Relaxed structures from a DFT study of interstitial H at the coincidence interface of B20 CoSi(001) with bcc Ta(110)

They can include metastable forms and reference structures, such as a clean host or a free molecule. Learned potentials proposed many of the starting structures, and made any amorphous part.

A periodic cell (Co72HSi72Ta60), relaxed in r2SCAN with the first 39 atoms held:
205
Lattice="8.7644 0 0 -4.3822 13.1466 0 -0.8282 -0.6811 22.8936" pbc="T T T"
Ta 6.814 1.23 19.333
Ta 3.39 11.872 19.344
Ta 4.036 1.223 19.433
Ta 3.067 3.836 19.439
Ta -1.591 9.248 19.395
Ta 0.177 3.867 19.543
Ta 2.211 6.533 19.49
Ta -0.606 6.578 19.518
Ta 4.35 9.303 19.473
Ta -2.513 11.923 19.539
Ta 1.364 9.167 19.638
Ta 0.454 11.748 19.551
Ta 1.081 1.313 19.651
Ta 6.048 3.891 19.733
Ta 5.11 6.6 19.804
Co 3.717 -0.098 21.542
Co -0.499 -0.012 21.451
Si -1.279 2.252 21.52
Si 2.817 10.682 21.502
Si -1.36 10.786 21.539
Si 2.891 2.192 21.569
Co 3.928 4.419 21.622
Co 3.657 8.494 21.63
Co -0.564 8.584 21.593
Co -0.596 4.449 21.699
Si 6.008 -0.083 21.807
Si -1.608 6.481 21.771
Si 2.978 6.429 21.852
Si -2.849 8.643 21.866
Si 1.578 -0.127 22.225
Co 5.139 2.089 22.169
Si 1.641 4.307 22.166
Co -3.723 10.828 22.197
Co 0.769 2.182 22.435
Si 5.997 4.259 22.443
Co 0.708 6.452 22.447
Si 1.542 8.58 22.363
Co 0.722 10.879 22.38
Co 5.092 6.525 22.614
Co 8.107 1.851 0.708
Co -0.681 10.578 0.746
Si -4.163 12.857 0.736
Co 3.761 1.867 0.767
Co 3.745 10.611 0.788
Si 0.235 12.843 0.824
Si 0.24 4.09 0.912
Si 4.655 4.056 0.861
Co 3.736 6.16 0.942
Si 0.207 8.456 0.903
Co -0.65 6.24 0.955
Si 4.609 8.471 0.977
Si 1.599 1.883 1.621
Si 5.997 1.868 1.553
Si -2.794 10.649 1.576
Si 1.583 10.66 1.634
Co -1.928 12.789 1.645
Co 6.844 4.007 1.748
Si 1.593 6.249 1.714
Co 2.491 12.792 1.687
Co 2.496 4.008 1.758
Si 5.98 6.258 1.782
Co -1.9 8.412 1.815
Co 2.452 8.402 1.762
Co 0.279 0.574 2.935
Co 4.666 0.577 2.95
Si -0.588 2.692 3.036
Co 0.276 9.351 3.01
Co 4.66 9.355 3.031
Si -0.606 11.485 2.993
Si 3.791 11.494 3.009
Si 3.805 2.698 3.05
Co 0.285 4.929 3.059
Co 4.667 4.916 3.056
Si -0.592 7.091 3.126
Si 3.779 7.08 3.11
Si 2.424 0.531 3.814
Si 6.809 0.534 3.821
Co 5.936 2.749 3.921
Co 1.548 2.751 3.917
Si 2.43 4.877 3.91
Si 6.81 4.872 3.917
Si -1.971 9.289 3.88
Si 2.408 9.284 3.867
Co -2.837 11.543 3.869
Co 1.537 11.54 3.876
Co 1.553 7.12 3.959
Co 5.922 7.12 3.974
Co -0.638 10.619 5.147
Co 3.729 10.619 5.146
Co -0.642 1.846 5.198
Co 3.736 1.843 5.195
Co -0.644 6.199 5.239
Co 3.741 6.201 5.245
Si 0.225 8.45 5.243
Si 4.602 8.456 5.244
Si -4.152 12.862 5.203
Si 0.235 12.872 5.202
Si 0.239 4.064 5.294
Si 4.616 4.058 5.301
Si -2.787 10.652 5.98
Si 1.595 10.656 6.009
Si 1.604 1.901 6.075
Si 5.983 1.894 6.068
Si 5.982 6.25 6.121
Si 1.607 6.252 6.104
Co -1.908 8.375 6.097
Co 2.475 8.401 6.097
Co -1.912 12.831 6.054
Co 2.469 12.808 6.06
Co 2.474 4.011 6.179
Co 6.855 4.026 6.167
Co 0.298 9.322 7.333
Co 4.665 9.353 7.321
Si -0.575 11.508 7.329
Co 0.282 0.581 7.355
Co 4.643 0.589 7.375
Co 0.29 4.953 7.441
Si 3.758 11.46 7.395
Si -0.57 2.735 7.503
Co 4.68 4.946 7.451
Si -0.605 7.052 7.525
Si 3.822 7.12 7.492
Si 3.763 2.698 7.55
Co -2.844 11.515 8.123
Si 2.44 0.521 8.245
Si 6.796 0.512 8.206
Si -1.964 9.254 8.159
Si 2.45 9.296 8.195
Co 1.538 11.548 8.21
Co 5.919 2.716 8.323
Si -1.93 4.895 8.342
Si 2.415 4.893 8.337
Co 1.564 7.123 8.308
Co 1.541 2.756 8.414
Co 5.939 7.163 8.38
Co -0.643 10.604 9.375
Si -4.16 12.756 9.547
Co -0.633 1.767 9.59
Co 3.781 6.238 9.62
Si 0.227 8.45 9.635
Co 3.74 10.551 9.61
Co 3.72 1.751 9.793
Si 4.612 4.022 9.769
Co -0.599 6.147 9.822
Si 0.216 12.768 9.876
Si -2.764 10.55 10.121
Si 0.272 3.987 10.207
Co 2.362 8.524 10.35
Si 4.638 8.468 10.285
Si 1.413 10.592 10.26
Co -2.021 12.587 10.309
Si 6.043 1.709 10.413
Co 2.51 12.655 10.366
Si 1.476 1.62 10.466
Co 6.737 3.933 10.461
Co 2.543 4.034 10.544
Si 5.937 6.237 10.475
Si 1.729 6.336 10.49
Co -1.828 8.532 10.454
Ta -0.617 10.525 12.198
Ta 0.05 -0.079 12.28
Ta 0.371 7.882 12.318
Ta -0.815 2.523 12.415
Ta 4.146 5.258 12.36
Ta 3.003 0.108 12.475
Ta 5.837 0.053 12.502
Ta 4.96 2.741 12.486
Ta 3.241 7.798 12.536
Ta -3.509 10.4 12.493
Ta 2.454 10.481 12.491
Ta 2.102 2.702 12.649
Ta -1.655 5.151 12.563
Ta 1.146 5.195 12.646
Ta -2.68 7.803 12.637
H -1.06 6.895 13.073
Ta 0.448 11.765 14.745
Ta 1.043 1.276 14.792
Ta 4.007 1.297 14.818
Ta 6.899 1.31 14.806
Ta -1.548 9.225 14.818
Ta 1.354 9.155 14.785
Ta -2.453 11.817 14.768
Ta 3.394 11.828 14.765
Ta 0.158 3.91 14.903
Ta 6.025 3.929 14.899
Ta 3.141 3.963 14.9
Ta 5.117 6.529 14.92
Ta 2.204 6.555 14.922
Ta 4.265 9.186 14.859
Ta -0.689 6.558 14.961
Ta 0.063 -0.003 17.107
Ta 2.952 -0.046 17.114
Ta 5.841 -0.037 17.072
Ta -0.858 2.591 17.146
Ta -3.443 10.513 17.133
Ta -0.533 10.521 17.102
Ta 2.362 10.48 17.133
Ta 2.06 2.572 17.176
Ta 5.005 2.637 17.204
Ta 1.19 5.248 17.202
Ta -2.611 7.843 17.212
Ta 0.332 7.906 17.211
Ta 3.247 7.88 17.211
Ta -1.721 5.215 17.282
Ta 4.153 5.28 17.272

A periodic cell (Co72HSi72Ta60), relaxed in r2SCAN with the first 39 atoms held:
205
Lattice="8.7644 0 0 -4.3822 13.1466 0 -0.8282 -0.6811 22.8936" pbc="T T T"
Ta 6.814 1.23 19.333
Ta 3.39 11.872 19.344
Ta 4.036 1.223 19.433
Ta 3.067 3.836 19.439
Ta -1.591 9.248 19.395
Ta 0.177 3.867 19.543
Ta 2.211 6.533 19.49
Ta -0.606 6.578 19.518
Ta 4.35 9.303 19.473
Ta -2.513 11.923 19.539
Ta 1.364 9.167 19.638
Ta 0.454 11.748 19.551
Ta 1.081 1.313 19.651
Ta 6.048 3.891 19.733
Ta 5.11 6.6 19.804
Co 3.717 -0.098 21.542
Co -0.499 -0.012 21.451
Si -1.279 2.252 21.52
Si 2.817 10.682 21.502
Si -1.36 10.786 21.539
Si 2.891 2.192 21.569
Co 3.928 4.419 21.622
Co 3.657 8.494 21.63
Co -0.564 8.584 21.593
Co -0.596 4.449 21.699
Si 6.008 -0.083 21.807
Si -1.608 6.481 21.771
Si 2.978 6.429 21.852
Si -2.849 8.643 21.866
Si 1.578 -0.127 22.225
Co 5.139 2.089 22.169
Si 1.641 4.307 22.166
Co -3.723 10.828 22.197
Co 0.769 2.182 22.435
Si 5.997 4.259 22.443
Co 0.708 6.452 22.447
Si 1.542 8.58 22.363
Co 0.722 10.879 22.38
Co 5.092 6.525 22.614
Co 8.107 1.851 0.709
Co -0.681 10.578 0.746
Si -4.163 12.857 0.736
Co 3.761 1.867 0.767
Co 3.745 10.611 0.788
Si 0.234 12.843 0.825
Si 0.24 4.09 0.912
Si 4.655 4.057 0.861
Co 3.736 6.16 0.942
Si 0.207 8.456 0.904
Co -0.651 6.241 0.955
Si 4.609 8.471 0.977
Si 1.599 1.884 1.621
Si 5.997 1.869 1.553
Si -2.794 10.649 1.577
Si 1.583 10.66 1.634
Co -1.928 12.789 1.646
Co 6.843 4.007 1.749
Si 1.593 6.249 1.714
Co 2.491 12.792 1.687
Co 2.496 4.009 1.758
Si 5.979 6.259 1.782
Co -1.9 8.412 1.815
Co 2.452 8.402 1.762
Co 0.278 0.574 2.935
Co 4.665 0.577 2.95
Si -0.588 2.693 3.036
Co 0.276 9.351 3.011
Co 4.66 9.355 3.032
Si -0.606 11.485 2.993
Si 3.791 11.494 3.009
Si 3.805 2.698 3.05
Co 0.284 4.93 3.059
Co 4.666 4.916 3.056
Si -0.592 7.092 3.126
Si 3.778 7.08 3.11
Si 2.424 0.531 3.814
Si 6.809 0.535 3.821
Co 5.935 2.75 3.921
Co 1.547 2.752 3.917
Si 2.429 4.877 3.91
Si 6.809 4.872 3.917
Si -1.972 9.289 3.881
Si 2.407 9.284 3.868
Co -2.837 11.543 3.87
Co 1.537 11.54 3.876
Co 1.552 7.121 3.96
Co 5.921 7.121 3.974
Co -0.638 10.619 5.147
Co 3.73 10.618 5.147
Co -0.642 1.847 5.198
Co 3.734 1.844 5.194
Co -0.645 6.199 5.24
Co 3.74 6.201 5.245
Si 0.224 8.45 5.244
Si 4.601 8.457 5.246
Si -4.152 12.863 5.203
Si 0.235 12.873 5.202
Si 0.238 4.064 5.294
Si 4.614 4.058 5.301
Si -2.787 10.652 5.981
Si 1.595 10.657 6.01
Si 1.603 1.902 6.075
Si 5.983 1.895 6.068
Si 5.98 6.249 6.122
Si 1.604 6.252 6.106
Co -1.909 8.375 6.098
Co 2.474 8.401 6.097
Co -1.912 12.831 6.053
Co 2.469 12.809 6.06
Co 2.472 4.012 6.179
Co 6.855 4.026 6.167
Co 0.3 9.322 7.335
Co 4.665 9.351 7.326
Si -0.572 11.51 7.328
Co 0.281 0.583 7.354
Co 4.644 0.592 7.371
Co 0.286 4.954 7.442
Si 3.76 11.461 7.394
Si -0.571 2.736 7.503
Co 4.678 4.944 7.451
Si -0.607 7.053 7.528
Si 3.817 7.117 7.49
Si 3.762 2.697 7.551
Co -2.842 11.516 8.121
Si 2.442 0.522 8.244
Si 6.795 0.515 8.207
Si -1.961 9.253 8.159
Si 2.45 9.294 8.194
Co 1.538 11.554 8.207
Co 5.918 2.718 8.325
Si -1.931 4.897 8.343
Si 2.41 4.892 8.337
Co 1.56 7.123 8.312
Co 1.541 2.757 8.414
Co 5.932 7.163 8.38
Co -0.638 10.604 9.375
Si -4.159 12.76 9.543
Co -0.632 1.774 9.591
Co 3.774 6.231 9.618
Co 3.743 10.551 9.607
Si 0.226 8.448 9.652
Co 3.719 1.747 9.797
Si 4.608 4.019 9.772
Co -0.602 6.151 9.834
Si 0.216 12.76 9.916
Si -2.758 10.55 10.117
Si 0.269 3.992 10.205
Si 4.641 8.455 10.235
Si 1.435 10.59 10.239
Co -2.028 12.59 10.305
Si 6.045 1.712 10.415
Co 2.367 8.52 10.353
Co 2.519 12.66 10.363
Si 1.476 1.624 10.468
Co 6.734 3.941 10.464
Si 5.931 6.222 10.471
Si 1.725 6.338 10.493
Co -1.835 8.526 10.454
Co 2.538 4.034 10.55
Ta -0.552 10.577 12.153
Ta 0.041 -0.069 12.276
Ta -0.822 2.544 12.417
Ta 4.152 5.254 12.354
Ta 0.351 7.829 12.354
Ta 3.002 0.107 12.474
Ta 5.835 0.059 12.503
Ta 4.958 2.741 12.49
Ta 3.251 7.797 12.533
Ta -3.518 10.413 12.476
Ta 2.449 10.481 12.483
Ta -1.633 5.179 12.575
Ta -2.64 7.743 12.637
Ta 2.1 2.703 12.654
Ta 1.144 5.204 12.655
H -1.881 9.514 13.03
Ta 1.045 1.279 14.795
Ta 4.005 1.298 14.82
Ta 6.899 1.314 14.809
Ta 1.356 9.153 14.787
Ta -2.459 11.832 14.781
Ta 0.449 11.771 14.752
Ta 3.397 11.831 14.761
Ta 0.155 3.912 14.902
Ta 6.026 3.932 14.896
Ta 3.143 3.964 14.902
Ta 5.129 6.529 14.905
Ta -0.682 6.571 14.874
Ta 2.211 6.561 14.917
Ta -1.54 9.194 14.884
Ta 4.259 9.182 14.869
Ta 0.063 0.002 17.106
Ta 2.95 -0.042 17.115
Ta 5.84 -0.035 17.074
Ta -0.859 2.596 17.149
Ta -3.445 10.513 17.138
Ta -0.529 10.52 17.119
Ta 2.363 10.479 17.134
Ta 2.06 2.578 17.177
Ta 5.006 2.639 17.206
Ta 1.193 5.249 17.198
Ta -2.609 7.836 17.219
Ta 0.332 7.901 17.201
Ta 3.25 7.88 17.21
Ta -1.715 5.215 17.266
Ta 4.156 5.282 17.267

A slab (Co72HSi72Ta60, net moment 0.4 μB), relaxed in r2SCAN with the first 39 atoms held:
205
Lattice="8.7644 0 0 -4.3822 13.1466 0 0 0 33.8" pbc="T T F"
Ta 6.814 1.23 13.277
Ta -1.591 9.248 13.339
Ta 3.39 11.872 13.288
Ta 4.036 1.223 13.378
Ta 3.067 3.836 13.383
Ta 2.211 6.533 13.435
Ta 4.35 9.303 13.417
Ta 0.177 3.867 13.487
Ta -0.606 6.578 13.462
Ta 0.454 11.748 13.495
Ta -2.513 11.923 13.483
Ta 1.081 1.313 13.595
Ta 1.364 9.167 13.582
Ta 6.048 3.891 13.677
Ta 5.11 6.6 13.748
Si 2.817 10.682 15.446
Co 3.883 13.135 15.395
Si 2.891 2.192 15.513
Si 7.485 2.252 15.464
Co -0.564 8.584 15.537
Si -1.36 10.786 15.483
Co -0.665 13.049 15.486
Co -0.596 4.449 15.643
Co 3.928 4.419 15.566
Co 3.657 8.494 15.574
Si -1.608 6.481 15.715
Si 2.978 6.429 15.796
Si -2.849 8.643 15.81
Si 1.626 13.064 15.751
Co 5.139 2.089 16.113
Si 1.641 4.307 16.11
Co 5.041 10.828 16.141
Si -2.804 13.02 16.169
Si 1.542 8.58 16.307
Co 0.722 10.879 16.324
Co 0.769 2.182 16.38
Si 5.997 4.259 16.387
Co 0.708 6.452 16.391
Co 5.092 6.525 16.558
H 0.842 9.552 5.442
Ta 2.938 0.011 6.508
Ta -0.844 2.62 6.535
Ta 2.09 2.642 6.538
Ta 5.004 2.609 6.532
Ta 1.214 5.241 6.545
Ta -2.562 7.858 6.549
Ta 0.341 7.861 6.504
Ta -0.576 10.495 6.517
Ta 2.356 10.47 6.476
Ta 5.265 10.491 6.503
Ta -4.368 13.11 6.505
Ta 1.49 13.137 6.509
Ta 4.147 5.215 6.56
Ta -1.691 5.251 6.555
Ta 3.301 7.816 6.554
Ta 1.056 1.302 8.744
Ta -2.462 11.82 8.746
Ta 0.46 11.801 8.738
Ta 3.975 1.299 8.768
Ta 6.896 1.303 8.753
Ta 0.187 3.927 8.801
Ta 3.116 3.934 8.821
Ta 6.031 3.937 8.812
Ta 5.164 6.547 8.821
Ta -0.689 6.551 8.829
Ta 2.234 6.553 8.804
Ta -1.571 9.181 8.778
Ta 1.356 9.169 8.758
Ta 4.275 9.165 8.766
Ta 3.389 11.8 8.753
Ta 1.458 13.106 11.04
Ta 0.064 0.008 11.069
Ta -0.854 2.617 11.089
Ta 2.063 2.587 11.113
Ta 5.007 2.638 11.149
Ta 1.205 5.249 11.126
Ta 0.337 7.886 11.148
Ta 3.256 7.871 11.141
Ta -3.458 10.498 11.087
Ta -0.54 10.511 11.068
Ta 2.356 10.465 11.105
Ta -1.435 13.108 11.08
Ta -1.718 5.218 11.206
Ta 4.154 5.278 11.199
Ta -2.607 7.828 11.151
Co 7.272 1.153 17.547
Co 2.925 1.188 17.607
Co -1.519 9.894 17.591
Co 2.903 9.937 17.632
Si 3.777 12.169 17.577
Si -0.595 3.413 17.744
Si 3.826 3.376 17.693
Si -0.619 7.779 17.744
Si -0.61 12.158 17.661
Co 2.9 5.479 17.78
Co -1.491 5.571 17.795
Si 3.767 7.794 17.814
Si 5.158 1.189 18.397
Si 5.133 9.979 18.428
Si 0.764 1.192 18.46
Si 0.743 9.974 18.483
Co -2.761 12.104 18.496
Co 1.662 12.099 18.534
Co 1.665 3.324 18.594
Co 6.014 3.324 18.582
Si 0.757 5.583 18.553
Si 5.144 5.581 18.623
Co 1.617 7.734 18.612
Co 6.026 7.738 18.662
Co -0.544 13.03 19.794
Co 3.818 13.032 19.776
Si 2.972 2.007 19.886
Si 7.339 2.008 19.871
Co 3.827 4.236 19.881
Co -0.545 4.252 19.885
Si 2.943 6.41 19.946
Co -0.569 8.679 19.861
Co 3.835 8.68 19.879
Si -1.445 10.803 19.858
Si 2.958 10.806 19.878
Si -1.42 6.422 19.965
Co 0.711 2.057 20.744
Si 1.593 4.203 20.737
Si 5.977 4.197 20.741
Si -2.805 8.624 20.749
Si 1.574 8.612 20.73
Co 0.704 10.852 20.74
Co 5.095 10.861 20.746
Si -2.793 12.981 20.669
Si 1.587 12.987 20.679
Co 5.102 2.063 20.753
Co 0.715 6.462 20.801
Co 5.083 6.466 20.808
Co 2.904 1.144 22.028
Co 7.288 1.149 22.028
Co -1.478 9.942 22.04
Co 2.899 9.935 22.033
Si -0.6 3.382 22.104
Si 3.781 3.383 22.106
Co -1.482 5.533 22.068
Co 2.903 5.533 22.07
Si -0.608 7.793 22.111
Si 3.77 7.79 22.117
Si -0.606 12.167 22.072
Si 3.776 12.17 22.073
Si 0.768 1.201 22.893
Si 5.151 1.201 22.894
Si 0.766 5.587 22.925
Si 5.148 5.587 22.93
Si 0.761 9.982 22.901
Si 5.142 9.985 22.901
Co -2.747 12.119 22.948
Co 1.634 12.117 22.945
Co 1.634 3.343 22.969
Co 6.018 3.343 22.972
Co 1.631 7.742 22.975
Co 6.016 7.742 22.978
Co -0.546 4.274 24.247
Co 3.836 4.273 24.249
Co -0.547 8.669 24.244
Co 3.835 8.67 24.244
Co -0.547 13.043 24.226
Co 3.836 13.042 24.229
Si 2.947 2.029 24.304
Si 7.33 2.028 24.304
Si -1.437 6.42 24.32
Si 2.944 6.419 24.32
Si -1.439 10.806 24.305
Si 2.943 10.806 24.303
Co 0.698 2.057 25.129
Co 5.081 2.056 25.129
Si 1.581 4.211 25.129
Si 5.963 4.211 25.13
Co 0.698 6.443 25.142
Co 5.079 6.443 25.142
Si -2.806 8.601 25.129
Si 1.577 8.601 25.128
Co 0.697 10.83 25.128
Co 5.079 10.829 25.129
Si -2.803 12.979 25.114
Si 1.579 12.979 25.113
Co 2.94 1.125 26.405
Co 7.322 1.126 26.406
Co -1.442 5.51 26.419
Co 2.939 5.51 26.418
Co -1.444 9.898 26.41
Co 2.938 9.898 26.409
Si -0.571 3.36 26.674
Si 3.812 3.36 26.674
Si -0.573 7.75 26.678
Si 3.809 7.75 26.677
Si -0.571 12.13 26.671
Si 3.811 12.13 26.67
Co -2.765 12.071 27.244
Co 1.617 12.071 27.243
Si 0.798 1.129 27.291
Si 5.18 1.128 27.291
Co 1.618 3.301 27.25
Co 6 3.3 27.251
Si 0.798 5.511 27.301
Si 5.18 5.51 27.302
Co 1.615 7.689 27.253
Co 5.997 7.689 27.253
Si 0.796 9.899 27.294
Si 5.178 9.899 27.294

A slab (Co72HSi72Ta60, net moment 1.3 μB), relaxed in r2SCAN with the first 39 atoms held:
205
Lattice="8.7644 0 0 -4.3822 13.1466 0 0 0 33.8" pbc="T T F"
Ta 6.814 1.23 13.277
Ta -1.591 9.248 13.339
Ta 3.39 11.872 13.288
Ta 4.036 1.223 13.378
Ta 3.067 3.836 13.383
Ta 2.211 6.533 13.435
Ta 4.35 9.303 13.417
Ta 0.177 3.867 13.487
Ta -0.606 6.578 13.462
Ta 0.454 11.748 13.495
Ta -2.513 11.923 13.483
Ta 1.081 1.313 13.595
Ta 1.364 9.167 13.582
Ta 6.048 3.891 13.677
Ta 5.11 6.6 13.748
Si 2.817 10.682 15.446
Co 3.883 13.135 15.395
Si 2.891 2.192 15.513
Si 7.485 2.252 15.464
Co -0.564 8.584 15.537
Si -1.36 10.786 15.483
Co -0.665 13.049 15.486
Co -0.596 4.449 15.643
Co 3.928 4.419 15.566
Co 3.657 8.494 15.574
Si -1.608 6.481 15.715
Si 2.978 6.429 15.796
Si -2.849 8.643 15.81
Si 1.626 13.064 15.751
Co 5.139 2.089 16.113
Si 1.641 4.307 16.11
Co 5.041 10.828 16.141
Si -2.804 13.02 16.169
Si 1.542 8.58 16.307
Co 0.722 10.879 16.324
Co 0.769 2.182 16.38
Si 5.997 4.259 16.387
Co 0.708 6.452 16.391
Co 5.092 6.525 16.558
Ta -0.846 2.618 6.53
Ta 2.088 2.629 6.533
Ta 5 2.623 6.531
Ta 1.207 5.245 6.548
Ta 0.322 7.849 6.54
Ta -2.589 7.856 6.545
Ta 3.244 7.857 6.549
Ta -3.473 10.48 6.512
Ta -0.552 10.478 6.516
Ta 2.38 10.5 6.518
Ta -4.352 13.118 6.504
Ta -1.419 13.131 6.51
Ta 1.497 13.141 6.5
Ta -1.716 5.246 6.554
Ta 4.13 5.24 6.558
Ta 1.063 1.302 8.744
Ta 6.898 1.306 8.749
Ta -2.45 11.814 8.743
Ta 0.468 11.802 8.738
Ta 3.978 1.299 8.764
Ta 0.182 3.928 8.794
Ta 3.11 3.935 8.812
Ta 6.023 3.94 8.811
Ta -0.698 6.549 8.825
Ta 2.227 6.555 8.811
Ta 5.152 6.55 8.82
Ta -1.571 9.176 8.78
Ta 1.354 9.173 8.77
Ta 4.276 9.166 8.78
Ta 3.396 11.804 8.751
Ta 1.461 13.112 11.041
Ta 0.066 0.011 11.067
Ta -0.854 2.618 11.086
Ta 2.064 2.586 11.112
Ta 5.007 2.639 11.148
Ta 1.202 5.245 11.127
Ta 3.254 7.87 11.148
Ta -3.452 10.501 11.089
Ta -0.535 10.509 11.072
Ta 2.36 10.469 11.108
Ta -1.434 13.107 11.076
Ta -1.72 5.216 11.205
Ta 4.151 5.276 11.195
Ta 6.152 7.824 11.152
Ta 0.334 7.882 11.151
Co 7.272 1.153 17.547
Co 2.925 1.188 17.607
Co -1.519 9.894 17.591
Co 2.903 9.937 17.632
Si 3.778 12.169 17.577
Si -0.595 3.413 17.744
Si 3.826 3.376 17.694
Si -0.619 7.78 17.744
Si -0.61 12.158 17.661
Co 2.9 5.479 17.78
Co -1.491 5.571 17.795
Si 3.767 7.794 17.814
Si 5.158 1.19 18.397
Si 5.133 9.98 18.428
Si 0.765 1.193 18.46
Si 0.744 9.974 18.482
Co -2.761 12.104 18.497
Co 1.662 12.1 18.534
Co 1.665 3.324 18.594
Co 6.014 3.324 18.583
Si 0.757 5.583 18.554
Si 5.144 5.581 18.623
Co 1.616 7.734 18.612
Co 6.026 7.737 18.662
Co -0.544 13.03 19.794
Co 3.818 13.033 19.776
Si 2.971 2.007 19.887
Si 7.339 2.009 19.872
Co 3.827 4.236 19.881
Co -0.545 4.251 19.885
Si 2.942 6.41 19.946
Co -0.569 8.68 19.86
Co 3.836 8.679 19.878
Si -1.444 10.804 19.857
Si 2.959 10.807 19.877
Si -1.421 6.422 19.965
Co 0.711 2.057 20.744
Si 1.592 4.203 20.738
Si 5.977 4.197 20.742
Si -2.805 8.624 20.75
Si 1.574 8.612 20.73
Co 0.705 10.853 20.739
Co 5.095 10.862 20.745
Si -2.793 12.982 20.669
Si 1.588 12.988 20.679
Co 5.102 2.063 20.754
Co 0.714 6.461 20.803
Co 5.083 6.466 20.807
Co 2.904 1.144 22.029
Co 7.289 1.15 22.03
Co -1.477 9.943 22.038
Co 2.898 9.936 22.031
Si -0.6 3.383 22.106
Si 3.781 3.383 22.106
Co -1.483 5.532 22.069
Co 2.901 5.533 22.069
Si -0.61 7.793 22.108
Si 3.77 7.79 22.115
Si -0.606 12.167 22.073
Si 3.777 12.171 22.073
Si 0.768 1.201 22.895
Si 5.151 1.201 22.896
Si 0.766 5.589 22.93
Si 5.146 5.588 22.933
Si 0.762 9.986 22.9
Si 5.145 9.986 22.899
Co -2.746 12.12 22.95
Co 1.636 12.12 22.944
Co 1.633 3.342 22.968
Co 6.017 3.344 22.975
Co 1.63 7.743 22.976
Co 6.016 7.74 22.979
Co 3.836 4.272 24.249
Co -0.543 8.669 24.235
Co 3.841 8.672 24.236
Co -0.548 13.043 24.228
Co 3.836 13.042 24.23
Si 2.946 2.029 24.305
Si 7.329 2.029 24.308
Co -0.546 4.274 24.252
Si -1.437 6.419 24.323
Si 2.946 6.424 24.32
Si -1.438 10.802 24.308
Si 2.945 10.805 24.297
Co 0.697 2.059 25.135
Co 5.08 2.054 25.131
Si 1.581 4.211 25.126
Si 5.959 4.214 25.133
Co 5.073 6.448 25.146
Co 0.701 6.452 25.143
Si -2.808 8.598 25.136
Si 1.583 8.595 25.134
Co 0.695 10.825 25.129
Co 5.083 10.829 25.127
Si -2.804 12.98 25.116
Si 1.577 12.972 25.117
Co 2.938 1.127 26.406
Co 7.317 1.119 26.408
Co -1.446 5.512 26.423
Co 2.94 5.507 26.41
Co -1.436 9.887 26.416
Co 2.944 9.906 26.39
Si -0.576 3.361 26.677
Si 3.808 3.36 26.669
Si -0.575 7.743 26.688
Si 3.784 7.743 26.749
Si -0.575 12.126 26.662
Si 3.807 12.123 26.674
Co -2.766 12.069 27.242
Si 0.795 1.126 27.293
Si 5.176 1.119 27.293
Co 1.61 3.305 27.258
Co 5.994 3.298 27.257
Si 0.8 5.525 27.308
Si 5.178 5.514 27.302
Co 1.598 7.652 27.266
Co 5.991 7.691 27.259
Si 0.818 9.85 27.296
Si 5.173 9.899 27.293
Co 1.609 12.045 27.253
H 1.861 7.943 28.691
